Relaxed structures from a DFT study of an O vacancy near the interface of amorphous HfO2 on amorphous InGaZnO4

They can include metastable forms and reference structures, such as a clean host or a free molecule. Learned potentials proposed many of the starting structures, and made any amorphous part.

A periodic cell (Ga40Hf80In40O319Zn40), relaxed in HSE06:
519
Lattice="11 11 0 -11 11 0 0 0 26.3517" pbc="T T T"
O 7.875 12.042 0.048
O -4.931 8.408 0.108
O 6.053 8.418 0.114
In 1.676 9.407 0.216
In -9.265 9.306 0.26
O 4.344 5.762 0.425
O -5.846 11.068 0.415
O 4.373 16.682 0.402
O 5.225 11.087 0.473
O 3.398 8.325 0.642
Ga 0.918 4.337 0.709
O -7.546 8.266 0.652
Ga 0.766 15.301 0.737
In -2.359 13.951 0.755
In -1.486 2.168 0.863
O -0.562 5.635 0.905
O -0.679 16.612 0.894
Zn -5.761 12.978 0.972
Zn 5.192 13.03 1.016
O 0.18 8.027 1.115
O 0.198 18.978 1.137
O -3.287 9.828 1.466
O 7.671 9.788 1.52
Zn -4.023 7.458 1.574
O -3.808 5.405 1.676
Zn 6.984 7.615 1.662
O -3.806 16.559 1.726
In -6.137 9.573 1.793
In 4.768 9.602 1.811
In -1.279 9.579 1.876
O -10.236 10.31 1.856
O 0.734 10.327 1.892
In -9.085 12.048 1.9
O 1.833 16.442 1.907
In -1.282 20.601 1.894
O 0.843 2.867 2
O 1.866 5.388 1.969
Zn 7.247 11.601 2.042
In 1.823 12.086 1.973
Zn -3.633 11.611 2.114
O -4.244 13.52 2.131
O 0.911 13.979 2.112
Ga -1.99 5.512 2.211
In 3.632 6.633 2.2
O -7.3 13.15 2.201
O 3.641 13.151 2.227
In 3.649 17.598 2.163
O -2.228 7.449 2.311
O 6.628 13.442 2.339
Ga 0.638 6.775 2.426
Ga -2.007 16.647 2.354
O -2.197 18.554 2.392
Ga 0.691 17.806 2.491
O -1.735 3.667 2.612
O 9.262 11.884 2.641
O -1.796 14.798 2.736
O -5.638 7.757 2.762
O 5.322 7.808 2.796
O -7.766 10.453 2.815
Zn 2.972 3.784 2.884
O 3.175 10.463 2.86
O -1.836 11.91 2.888
Zn 2.867 14.798 2.873
Zn -4.772 15.232 2.872
Zn 6.161 15.219 2.903
O 1.973 7.824 3.107
O 2.02 18.873 3.118
O 4.533 4.896 3.449
O -5.096 10.91 3.392
O 5.844 10.875 3.388
O 4.469 15.899 3.437
O -0.532 5.931 3.624
Ga -9.352 9.648 3.587
Ga 1.61 9.606 3.582
Zn -6.764 11.922 3.725
Zn 4.215 11.948 3.726
O -0.498 17.006 3.677
In 0.128 3.864 3.778
Zn 8.143 13.468 3.805
In 0.096 14.906 3.849
O -0.663 9.26 3.931
Zn -2.684 13.435 3.981
O -0.662 20.348 3.955
O -9.751 11.623 4.1
O 1.196 11.629 4.142
O -3.343 6.001 4.539
In -1.884 7.593 4.511
O -3.295 17.029 4.543
O 2.015 4.023 4.574
In -0.822 11.317 4.646
In 10.21 11.419 4.6
O 1.987 15.079 4.617
In -1.867 18.682 4.577
In -5.201 7.204 4.736
In 5.798 7.2 4.739
Ga 6.832 10.407 4.833
O 3.69 6.842 4.945
Ga -4.152 10.407 4.875
O -3.717 8.668 4.962
O 7.275 8.677 4.99
O -4.195 14.272 4.978
O 6.777 14.284 5.019
O 3.703 17.866 4.95
O -0.766 2.655 5.185
O 8.18 11.684 5.229
O -0.838 13.703 5.232
O 2.051 9.43 5.435
O -8.913 9.46 5.441
O -2.811 11.63 5.383
O -7.243 12.721 5.401
O 3.737 12.709 5.424
In 3.652 4.841 5.531
In 3.641 15.864 5.538
Ga -3.743 4.82 5.89
Ga -3.72 15.816 5.862
Ga -7.986 8.037 6.133
Ga 3.002 8.023 6.124
In -8.965 11.636 6.098
In 2.015 11.62 6.104
Zn -5.534 13.149 6.054
Zn 5.435 13.169 6.066
O -5.361 5.622 6.302
O -5.058 11.085 6.346
O 5.976 11.096 6.325
O -5.341 16.616 6.282
O -1.094 7.5 6.466
O -0.04 10.729 6.537
O -1.086 18.535 6.511
O -0.028 21.764 6.501
O 4.751 8.476 6.719
O -6.247 8.478 6.75
Zn 0.384 8.78 6.777
Zn 0.401 19.815 6.783
Ga -0.357 3.055 6.938
Ga -0.386 14.063 6.982
Ga 7.739 11.977 7.08
Ga -3.271 11.96 7.175
O 0.069 4.768 7.429
O -2.674 4.892 7.397
O 1.823 7.429 7.383
O -2.672 15.891 7.387
O 1.823 18.439 7.378
Ga -6.139 10.146 7.499
Ga 4.873 10.149 7.464
O 0.061 15.776 7.461
O 1.009 1.935 7.599
O 3.309 4.524 7.554
Ga -1.244 6.091 7.587
O 0.987 12.926 7.61
O 3.3 15.528 7.564
Ga -1.252 17.102 7.603
Zn -5.453 6.959 7.735
Zn 5.551 6.958 7.718
O -7.875 10.724 7.721
O 3.13 10.707 7.706
O -4.532 13.255 7.715
O 6.48 13.251 7.7
O -1.8 2.172 7.758
O -1.806 13.172 7.825
Zn 1.749 5.608 8.073
O 8.451 10.598 8.071
Zn 1.747 16.618 8.081
O -2.549 10.601 8.172
In 10.387 11.391 8.432
In -0.6 11.384 8.469
O -3.824 7.278 8.71
O 7.178 7.29 8.692
O 0.58 20.535 8.843
In -3.199 3.456 8.925
O 0.589 9.525 8.858
In -3.213 14.476 8.937
O 5.742 10.413 9.032
O -5.262 10.414 9.063
Zn 2.025 2.262 9.168
Zn 2.025 13.266 9.165
Ga 4.197 4.542 9.252
O 4.504 6.444 9.255
O -0.767 6.664 9.333
In -3.455 9.178 9.305
In 7.544 9.203 9.262
Ga -8.643 9.998 9.265
Ga 2.368 9.996 9.26
Ga 4.199 15.535 9.253
O 4.506 17.435 9.273
O -0.778 17.672 9.348
Zn 5.5 12.39 9.447
Zn -5.509 12.399 9.466
O 3.93 13.686 9.547
O -7.073 13.694 9.554
O -7.383 8.903 10.008
O 3.622 8.906 10.021
O -4.902 15.492 9.997
O 6.101 15.476 10
O 2.396 5.395 10.102
Ga -0.11 8.315 10.079
O 2.388 16.401 10.111
Ga -0.122 19.331 10.072
O -8.856 11.471 10.287
O 2.143 11.47 10.279
O -3.832 12.968 10.299
O 7.175 12.955 10.283
O -0.912 0.91 10.392
O -0.908 11.909 10.428
In 6.313 6.609 10.546
Ga 3.147 7.135 10.542
Ga 3.145 18.136 10.547
O -2 3.961 10.607
In -4.686 6.588 10.56
O -1.731 8.999 10.623
O -2.017 14.968 10.627
O -1.745 20.028 10.598
Ga -1.394 5.688 10.786
Ga -1.395 16.691 10.799
O 1.346 2.758 10.946
O 1.349 13.755 10.948
O 1.383 7.887 11.078
O -4.54 8.768 11.103
O 6.471 8.779 11.081
Ga -6.102 9.846 11.1
Ga 4.903 9.84 11.113
O 1.375 18.901 11.068
O -5.979 11.673 11.31
O 5.024 11.667 11.294
In -2.681 11.683 11.383
In 8.329 11.68 11.373
Ga 1.692 4.413 11.625
O -2.841 6.427 11.621
Zn -10.362 11.611 11.557
Zn 0.65 11.609 11.573
In 3.375 12.845 11.569
In -7.628 12.852 11.575
Ga 1.694 15.41 11.63
O -2.847 17.439 11.617
Zn -4.219 14.368 11.707
Zn 6.773 14.357 11.694
O -0.012 5.214 11.9
O -6.468 6.731 11.879
O 4.532 6.733 11.867
O -0.014 16.204 11.906
O 3.47 3.922 12.158
O 3.475 14.914 12.152
In -1.14 3.248 12.471
In -1.136 14.241 12.476
In -2.432 19.453 12.536
In -2.42 8.447 12.559
O 0.295 9.953 12.582
O 0.272 20.949 12.562
O -6.783 9.416 12.777
O 4.238 9.424 12.799
Ga 4.45 5.229 12.888
O -3.065 13.176 12.909
O 7.932 13.177 12.892
Ga 4.45 16.218 12.889
Ga 1.045 8.324 12.962
O -2.908 10.512 13.025
O 8.079 10.513 13.012
Ga 1.034 19.323 12.951
O 6.171 15.527 13.147
O -0.232 1.567 13.186
O -0.224 12.569 13.205
O -4.83 15.533 13.152
O -8.372 12.021 13.316
O 2.636 12.025 13.322
O -0.628 18.482 13.342
O -0.619 7.487 13.357
O 1.994 17.699 13.441
O 1.999 6.702 13.454
Zn -5.488 8.259 13.474
Zn 5.525 8.277 13.515
O 1.149 3.917 13.586
O 1.155 14.919 13.593
Zn -3.26 5.799 13.71
Zn -3.256 16.803 13.714
O -3.784 7.638 13.835
O 7.225 7.642 13.835
O -1.619 4.614 13.985
Zn -0.72 10.731 13.965
Zn 10.27 10.728 13.951
O -1.62 15.611 13.99
Hf 0.219 5.73 14.126
Zn -7.739 10.325 14.139
Hf 0.214 16.729 14.124
Zn 3.261 10.331 14.155
Hf 1.422 2.125 14.458
Hf 1.428 13.128 14.469
Hf -3.567 11.98 14.643
Hf 7.424 11.977 14.629
O 4.25 5.525 14.715
O 1.845 8.86 14.747
O 4.245 16.515 14.713
O 1.831 19.856 14.732
O -5.338 13.269 15.084
O 5.659 13.265 15.076
Hf 2.978 7.143 15.271
O -6.299 8.21 15.309
O 4.705 8.212 15.337
Hf 2.976 18.14 15.253
O -2.024 10.904 15.404
O 8.966 10.897 15.388
Hf -5.341 15.246 15.404
Hf 5.66 15.242 15.402
O -10.339 11.317 15.514
O 0.667 11.321 15.531
O -3.665 5.199 15.663
O -4.909 10.839 15.717
O 6.092 10.838 15.723
O -2.557 13.364 15.747
O 8.44 13.362 15.717
O -3.664 16.199 15.665
O 1.638 5.666 15.823
O -8.126 13.623 15.833
O 2.877 13.624 15.848
O 1.633 16.672 15.817
O 0.096 2.793 15.926
O -0.804 6.019 15.906
O 0.107 13.794 15.943
O -0.806 17.02 15.908
O -7.651 10.739 16.044
O 3.355 10.743 16.064
Hf -1.822 4.279 16.185
Hf -1.825 15.286 16.195
Hf -6.484 12.265 16.518
Hf 4.525 12.272 16.527
Hf -0.996 1.162 16.576
Hf -0.988 12.169 16.599
Hf -9.703 9.727 16.698
Hf 1.307 9.732 16.717
Hf -5.175 9.039 16.758
Hf 5.823 9.052 16.786
O -3.491 8.072 16.924
O 7.501 8.07 16.93
O 2.393 7.854 17.138
O -0.198 8.266 17.127
O 2.396 18.856 17.122
O -0.201 19.258 17.131
O -5.616 15.295 17.342
O 5.385 15.276 17.335
Hf 0.591 6.411 17.44
Hf 0.593 17.408 17.439
Hf 1.753 3.351 17.463
Hf 1.754 14.347 17.48
O -0.128 4.337 17.639
O -0.134 15.338 17.653
O -0.54 10.609 17.835
O 10.455 10.597 17.82
O -2.699 4.624 17.948
O -5.91 7.407 17.897
O 5.083 7.416 17.923
O -5.166 12.471 18.038
O 5.846 12.465 18.043
O -2.705 15.632 17.961
Hf -1.962 8.771 18.125
Hf -1.97 19.756 18.129
Hf -4.258 6.111 18.157
O -7.543 13.281 18.245
Hf -4.283 17.112 18.169
O -1.676 1.982 18.299
O -8.759 10.252 18.33
O -1.654 12.988 18.345
O 3.473 13.283 18.259
O 2.247 10.25 18.357
O 2.092 5.142 18.54
O -5.91 9.919 18.503
O 5.093 9.923 18.533
O 2.094 16.148 18.54
O 1.018 1.963 18.621
O -3.047 10.418 18.572
O 7.954 10.401 18.576
O 1.04 12.963 18.645
Hf -7.467 8.493 18.993
Hf 3.531 8.498 19.031
O -2.872 7.188 19.183
Hf -5.801 14.214 19.154
Hf 5.217 14.21 19.155
O -2.893 18.187 19.189
Hf -1.182 3.782 19.293
O -0.415 6.118 19.312
Hf -1.205 14.808 19.312
O -0.425 17.115 19.32
Hf 9.643 11.424 19.636
O -5.167 5.291 19.695
O 1.66 7.762 19.691
Hf -4.714 11.247 19.737
Hf -1.367 11.421 19.663
Hf -8.466 11.832 19.651
Hf 2.566 11.838 19.669
O -5.193 16.297 19.71
O 1.65 18.758 19.663
Hf 6.299 11.248 19.757
O -1.024 8.955 19.95
O -1.035 19.895 19.977
O -4.173 13.521 20.156
O 6.834 13.493 20.171
O -6.471 12.264 20.349
Hf 1.38 5.759 20.368
O 4.555 12.268 20.369
Hf 1.376 16.764 20.364
O -2.386 4.771 20.519
O -6.758 7.579 20.637
O -8.023 9.905 20.585
O 2.989 9.927 20.618
O -10.512 11.154 20.588
O 0.49 11.199 20.61
O -2.396 15.793 20.555
O 0.411 4.025 20.709
O 4.255 7.593 20.678
O 0.422 15.021 20.683
O -1.328 2.206 20.758
O -6.865 14.822 20.784
O 4.174 14.821 20.795
Hf -1.739 6.67 20.897
O -2.926 11.171 20.931
O 8.1 11.159 20.932
O -1.389 13.246 20.852
Hf -1.741 17.716 20.893
Hf 0.768 9.126 21.041
Hf 0.787 20.113 21.014
O -8.765 12.979 21.346
O -5.026 9.89 21.411
O 2.284 12.998 21.359
O 5.977 9.92 21.454
Hf 4.668 5.697 21.596
Hf 4.672 16.711 21.591
Hf -3.464 3.532 21.738
O 0.166 7.006 21.737
O 0.175 18.021 21.741
O -3.095 7.792 21.842
Hf 0.392 13.222 21.829
Hf -3.453 14.506 21.751
Hf 0.356 2.233 21.866
O -3.119 18.816 21.851
O 2.552 5.911 21.974
O 2.543 16.92 21.976
Hf -6.824 9.198 22.221
O -4.493 5.185 22.282
Hf 4.176 9.219 22.255
Hf -6.928 13.302 22.293
Hf 4.117 13.327 22.325
O -4.478 16.164 22.287
Hf -3.122 9.741 22.367
Hf 7.89 9.767 22.398
O -0.91 9.515 22.5
O 2.076 8.676 22.59
O 2.067 19.695 22.581
O -0.945 20.534 22.575
O -2.036 5.604 22.834
O -6.995 11.182 22.804
O 4.014 11.225 22.845
O -4.886 13.336 22.766
O -1.995 16.669 22.842
O 6.155 13.416 22.879
O -5.933 7.355 23.067
O 5.121 7.354 23.099
O 4.16 4.255 23.219
O 4.133 15.271 23.218
O -2.305 2.892 23.271
O 0.572 0.81 23.438
Hf 1.539 6.949 23.442
O 0.541 11.852 23.394
Hf 1.559 17.978 23.431
O 0.381 3.382 23.517
Hf -3.732 6.689 23.549
O -2.506 14.047 23.549
O 0.332 14.413 23.476
Hf -3.764 17.711 23.53
O -2.517 11.036 23.974
O 8.499 11.1 24.014
O -3.772 8.713 24.087
O 7.265 8.734 24.121
O -7.83 13.035 24.223
Hf -0.624 10.371 24.333
O 3.214 13.11 24.296
Hf -1.195 15.486 24.286
Hf -1.324 4.427 24.359
Hf 10.39 10.411 24.37
O -7.073 9.222 24.479
O 3.983 9.266 24.488
O -4.932 11.198 24.48
O 0.121 5.994 24.59
O 6.115 11.298 24.563
Hf -3.941 12.925 24.562
Hf 7.302 12.981 24.572
O 0.136 17.052 24.608
O 2.991 6.337 24.662
O 2.961 17.32 24.686
Hf -6.941 11.189 24.834
O -5.067 5.86 24.889
O 0.631 8.592 24.868
Hf 4.124 11.245 24.871
O -5.069 16.811 24.93
O 0.623 19.639 24.907
Hf 1.183 2.067 24.98
Hf 1.123 12.978 25.028
Hf 4.035 4.394 25.18
O -2.453 6.294 25.225
Hf 3.898 15.318 25.173
O -2.476 17.295 25.239
Hf -6.4 7.395 25.295
Hf 4.589 7.435 25.336
O -2.772 3.576 25.627
O -5.506 13.916 25.594
Hf -3.698 9.996 25.746
O 5.51 14.071 25.739
Hf -0.818 7.27 25.846
O -1.719 9.183 25.815
Hf 7.268 10.021 25.786
O -0.035 11.559 25.842
O -0.234 0.819 25.904
O -0.25 3.362 25.946
O -0.413 14.264 25.936
Hf -0.828 18.299 25.883
O -1.702 20.227 25.892
O 2.291 3.683 25.978
O 2.128 14.683 25.97
O -8.644 11.361 26.115
Zn -4.22 4.757 26.249
O 2.456 11.419 26.179
Zn -3.816 15.973 26.19
O -3.181 12.085 26.313
